Relaxed structures: Fm-3m Pt(110) on P63/mcm Sc5Si3(10-10)

4 cells of Pt(110) on 1 of Sc5Si3(10-10), with [1-10] along [0001]; the film is strained by +4.7% and +0.1% in the plane and −2.3% along its normal. The learned potential PET-MAD placed the film on the substrate, for up to three pairs of terminations. DFT then relaxed up to 6 Å on each side of the interface, with the rest of the substrate held and the rest of the film rigid, and the same atoms of each slab alone.

The interface (36 Pt, 20 Sc and 12 Si atoms), relaxed in r2SCAN+rVV10:
68
Lattice="5.8256 0 0 0 7.8823 0 0 0 38.4" pbc="T T F"
Sc 4.37 2.879 7.315
Sc 1.456 5.008 7.313
Sc 0.004 -0.001 7.86
Sc 2.912 0.002 7.86
Si 1.458 2.413 8.012
Si 4.373 5.47 8.005
Si 4.371 1.544 9.662
Si 1.457 6.341 9.659
Sc 0.001 3.943 10.03
Sc 2.913 3.942 10.03
Sc 1.455 0.978 10.66
Sc 4.369 6.906 10.659
Sc 4.369 1.904 12.309
Si 1.456 3.111 12.309
Si 4.369 4.772 12.309
Sc 1.456 5.978 12.309
Sc 1.456 0.952 13.958
Sc 4.369 6.93 13.958
Sc 2.917 3.933 14.563
Sc 5.819 3.912 14.566
Si 4.352 1.557 15.026
Si 1.446 6.311 14.996
Si 1.471 2.325 16.412
Si 4.379 5.518 16.354
Sc 5.809 0.001 16.873
Sc 2.922 7.855 16.888
Sc 1.453 4.767 17.375
Sc 4.365 3.18 17.609
Si 4.376 1.001 19.03
Sc 4.377 6.053 19.032
Sc 1.457 2.02 19.141
Si 1.466 6.274 19.455
Pt 0.065 4.139 19.985
Pt 2.866 4.133 19.982
Pt 0.072 0.006 20.488
Pt 2.854 0.009 20.487
Pt 4.379 2.216 21.398
Pt 4.375 5.887 21.75
Pt 1.465 2.108 21.756
Pt 1.464 5.853 21.85
Pt 2.95 3.952 23.087
Pt 5.803 3.952 23.087
Pt 2.929 0.065 23.153
Pt 5.824 0.064 23.153
Pt 4.377 2.008 24.4
Pt 1.464 2.016 24.487
Pt 1.464 5.937 24.505
Pt 4.377 5.94 24.485
Pt 0.008 0.035 25.847
Pt 2.921 0.035 25.847
Pt 0.008 3.976 25.847
Pt 2.921 3.976 25.847
Pt 1.467 2.007 27.179
Pt 4.38 2.007 27.179
Pt 1.467 5.948 27.179
Pt 4.38 5.948 27.179
Pt 0.013 0.038 28.519
Pt 2.925 0.038 28.519
Pt 0.013 3.979 28.519
Pt 2.925 3.979 28.519
Pt 1.473 2.007 30.015
Pt 4.386 2.007 30.015
Pt 1.473 5.948 30.015
Pt 4.386 5.948 30.015
Pt 0.019 0.038 31.133
Pt 2.932 0.038 31.133
Pt 0.019 3.979 31.133
Pt 2.932 3.979 31.133

The slab of P63/mcm Sc5Si3(10-10) alone (20 Sc and 12 Si atoms), relaxed in r2SCAN+rVV10:
32
Lattice="5.8256 0 0 0 7.8823 0 0 0 25.6" pbc="T T F"
Sc 4.37 2.879 6.887
Sc 1.456 5.008 6.885
Sc 0.004 -0.001 7.432
Sc 2.912 0.002 7.432
Si 1.458 2.413 7.584
Si 4.373 5.47 7.576
Si 4.371 1.544 9.234
Si 1.457 6.341 9.231
Sc 0.001 3.943 9.602
Sc 2.913 3.942 9.602
Sc 1.455 0.978 10.232
Sc 4.369 6.906 10.23
Sc 4.369 1.904 11.881
Si 1.456 3.111 11.881
Si 4.369 4.772 11.881
Sc 1.456 5.978 11.881
Sc 1.456 0.952 13.53
Sc 4.369 6.93 13.53
Sc 0 3.94 14.152
Sc 2.913 3.942 14.152
Si 4.368 1.542 14.542
Si 1.455 6.341 14.542
Si 1.457 2.416 16.119
Si 4.37 5.466 16.119
Sc 0 0.001 16.401
Sc 2.913 7.881 16.401
Sc 4.369 2.95 16.955
Sc 1.456 4.933 16.955
Si 4.369 0.986 18.622
Si 1.456 6.896 18.621
Sc 1.457 1.651 18.752
Sc 4.368 6.231 18.752

The strained slab of Fm-3m Pt(110) alone (36 Pt atoms), relaxed in r2SCAN+rVV10:
36
Lattice="5.8256 0 0 0 7.8823 0 0 0 24" pbc="T T F"
Pt 0.031 0.005 6.733
Pt 2.94 0.005 6.733
Pt 0.028 3.946 6.733
Pt 2.943 3.946 6.733
Pt 1.48 1.976 7.833
Pt 4.393 1.974 7.832
Pt 1.48 5.915 7.833
Pt 4.393 5.918 7.832
Pt 0.009 0.003 9.34
Pt 2.921 0.002 9.34
Pt 0.008 3.944 9.34
Pt 2.921 3.944 9.34
Pt 1.462 1.972 10.634
Pt 4.375 1.973 10.634
Pt 1.462 5.914 10.634
Pt 4.375 5.913 10.634
Pt 0.007 0.002 12.006
Pt 2.92 0.002 12.006
Pt 0.007 3.943 12.006
Pt 2.92 3.943 12.006
Pt 1.466 1.974 13.339
Pt 4.379 1.974 13.339
Pt 1.466 5.915 13.339
Pt 4.379 5.915 13.339
Pt 0.011 0.004 14.678
Pt 2.924 0.004 14.678
Pt 0.011 3.946 14.678
Pt 2.924 3.946 14.678
Pt 1.472 1.974 16.175
Pt 4.385 1.974 16.175
Pt 1.472 5.915 16.175
Pt 4.385 5.915 16.175
Pt 0.018 0.004 17.293
Pt 2.931 0.004 17.293
Pt 0.018 3.945 17.293
Pt 2.931 3.945 17.293

The interface (36 Pt, 20 Sc and 12 Si atoms), relaxed in r2SCAN+rVV10:
68
Lattice="5.8256 0 0 0 7.8823 0 0 0 38.4" pbc="T T F"
Sc 1.459 1.705 7.199
Sc 4.365 6.184 7.195
Si 4.372 0.974 7.304
Si 1.449 6.909 7.301
Sc 4.37 2.974 8.917
Sc 1.458 4.911 8.917
Sc 2.914 0.004 9.509
Sc 0.001 7.881 9.512
Si 1.457 2.407 9.848
Si 4.37 5.477 9.841
Si 4.371 1.555 11.372
Si 1.461 6.327 11.368
Sc 0.002 3.943 11.759
Sc 2.914 3.94 11.76
Sc 1.456 0.952 12.378
Sc 4.369 6.93 12.378
Sc 4.369 1.904 14.027
Si 1.456 3.111 14.027
Si 4.369 4.772 14.027
Sc 1.456 5.978 14.027
Sc 1.542 0.853 15.638
Sc 4.455 7.029 15.638
Sc 5.824 3.741 16.232
Sc 2.911 4.141 16.233
Si 4.092 1.617 16.823
Si 1.179 6.266 16.822
Si 1.924 2.189 17.895
Si 4.837 5.692 17.895
Sc 0.167 0.254 18.859
Sc 3.079 7.627 18.858
Sc 3.8 3.597 19.256
Sc 0.887 4.285 19.255
Pt 1.884 1.879 20.306
Pt 4.797 6.003 20.306
Pt 4.918 1.876 20.586
Pt 2.005 6.006 20.586
Pt 3.426 0.065 21.871
Pt 0.341 3.946 21.851
Pt 3.254 3.936 21.85
Pt 0.513 7.816 21.871
Pt 1.876 1.974 23.209
Pt 4.789 5.907 23.209
Pt 4.814 1.976 23.282
Pt 1.901 5.905 23.282
Pt 3.35 0.001 24.596
Pt 0.431 3.942 24.6
Pt 3.344 3.939 24.6
Pt 0.437 7.879 24.597
Pt 1.881 1.97 25.97
Pt 4.794 1.97 25.97
Pt 1.881 5.911 25.97
Pt 4.794 5.911 25.97
Pt 0.427 0.001 27.302
Pt 3.34 0.001 27.302
Pt 0.427 3.942 27.302
Pt 3.34 3.942 27.302
Pt 1.886 1.972 28.642
Pt 4.798 1.972 28.642
Pt 1.886 5.914 28.642
Pt 4.798 5.914 28.642
Pt 0.433 0.001 30.138
Pt 3.346 0.001 30.138
Pt 0.433 3.942 30.138
Pt 3.346 3.942 30.138
Pt 1.892 1.972 31.257
Pt 4.805 1.972 31.257
Pt 1.892 5.914 31.257
Pt 4.805 5.914 31.257

The slab of P63/mcm Sc5Si3(10-10) alone (20 Sc and 12 Si atoms), relaxed in r2SCAN+rVV10:
32
Lattice="5.8256 0 0 0 7.8823 0 0 0 25.6" pbc="T T F"
Sc 1.459 1.705 6.888
Sc 4.365 6.184 6.884
Si 4.372 0.974 6.994
Si 1.449 6.909 6.99
Sc 4.37 2.974 8.606
Sc 1.458 4.911 8.606
Sc 2.914 0.004 9.198
Sc 0.001 7.881 9.202
Si 1.457 2.407 9.537
Si 4.37 5.477 9.53
Si 4.371 1.555 11.061
Si 1.461 6.327 11.057
Sc 0.002 3.943 11.448
Sc 2.914 3.94 11.449
Sc 1.456 0.952 12.068
Sc 4.369 6.93 12.068
Sc 4.369 1.904 13.716
Si 1.456 3.111 13.716
Si 4.369 4.772 13.716
Sc 1.456 5.978 13.716
Sc 1.456 0.971 15.384
Sc 4.369 6.912 15.383
Sc 0 3.94 16.014
Sc 2.913 3.944 16.016
Si 4.369 1.537 16.361
Si 1.454 6.346 16.362
Si 1.458 2.433 18.034
Si 4.372 5.45 18.035
Sc 0 0.002 18.195
Sc 2.914 7.88 18.191
Sc 4.368 2.881 18.732
Sc 1.458 5.001 18.733

The interface (36 Pt, 20 Sc and 12 Si atoms), relaxed in r2SCAN+rVV10:
68
Lattice="5.8256 0 0 0 7.8823 0 0 0 38.4" pbc="T T F"
Si 1.465 2.266 7.05
Si 4.38 5.614 7.052
Sc 0 0.005 7.519
Sc 2.912 7.878 7.519
Sc 4.363 3.013 7.924
Sc 1.447 4.866 7.919
Si 4.368 0.89 9.717
Sc 1.455 2.033 9.71
Sc 4.371 5.85 9.712
Si 1.452 6.99 9.716
Sc 4.367 2.998 11.37
Sc 1.458 4.886 11.37
Sc 0 0 11.973
Sc 2.913 0 11.973
Si 1.456 2.386 12.392
Si 4.369 5.497 12.392
Si 4.369 1.555 13.83
Si 1.456 6.327 13.83
Sc 0 3.941 14.274
Sc 2.912 3.941 14.275
Sc 1.456 0.981 14.84
Sc 4.369 6.902 14.838
Sc 4.368 1.987 16.466
Sc 1.456 5.896 16.464
Si 1.455 3.048 16.565
Si 4.369 4.835 16.563
Sc 4.367 6.863 18.446
Sc 1.454 1.025 18.454
Sc 2.912 3.946 18.917
Sc 5.824 3.945 18.918
Si 4.367 1.617 18.968
Si 1.454 6.271 18.965
Pt 0.088 1.884 20.673
Pt 2.82 1.884 20.673
Pt 3.001 6.015 20.67
Pt 5.732 6.015 20.67
Pt 4.367 3.915 21.862
Pt 1.454 3.985 21.863
Pt 4.367 0.074 22.058
Pt 1.454 7.824 22.056
Pt 0.022 2.017 23.373
Pt 2.886 2.017 23.373
Pt 2.935 5.883 23.372
Pt 5.798 5.883 23.372
Pt 4.367 0.018 24.732
Pt 4.367 3.938 24.694
Pt 1.454 3.962 24.694
Pt 1.454 7.881 24.731
Pt 2.911 1.979 26.089
Pt 5.824 1.979 26.089
Pt 2.911 5.92 26.089
Pt 5.824 5.92 26.089
Pt 1.457 0.01 27.422
Pt 4.37 0.01 27.422
Pt 1.457 3.951 27.422
Pt 4.37 3.951 27.422
Pt 0.003 1.982 28.761
Pt 2.915 1.982 28.761
Pt 0.003 5.923 28.761
Pt 2.915 5.923 28.761
Pt 1.463 0.01 30.258
Pt 4.375 0.01 30.258
Pt 1.463 3.952 30.258
Pt 4.375 3.952 30.258
Pt 0.009 1.982 31.376
Pt 2.922 1.982 31.376
Pt 0.009 5.923 31.376
Pt 2.922 5.923 31.376

The slab of P63/mcm Sc5Si3(10-10) alone (20 Sc and 12 Si atoms), relaxed in r2SCAN+rVV10:
32
Lattice="5.8256 0 0 0 7.8823 0 0 0 25.6" pbc="T T F"
Si 1.465 2.266 6.735
Si 4.38 5.614 6.737
Sc 0 0.005 7.204
Sc 2.912 7.878 7.204
Sc 4.363 3.013 7.609
Sc 1.447 4.866 7.605
Si 4.368 0.89 9.402
Sc 1.455 2.033 9.395
Sc 4.371 5.85 9.397
Si 1.452 6.99 9.401
Sc 4.367 2.998 11.055
Sc 1.458 4.886 11.055
Sc 0 0 11.658
Sc 2.913 0 11.658
Si 1.456 2.386 12.077
Si 4.369 5.497 12.077
Si 4.369 1.555 13.515
Si 1.456 6.327 13.515
Sc 0 3.941 13.963
Sc 2.913 3.941 13.967
Sc 1.456 0.954 14.556
Sc 4.369 6.929 14.556
Sc 4.37 1.881 16.207
Si 1.452 3.06 16.201
Si 4.371 4.823 16.201
Sc 1.455 6.002 16.207
Sc 1.454 0.93 17.994
Sc 4.365 6.953 17.993
Sc 0 3.944 18.378
Sc 2.913 3.94 18.37
Si 4.37 1.688 18.858
Si 1.461 6.196 18.858
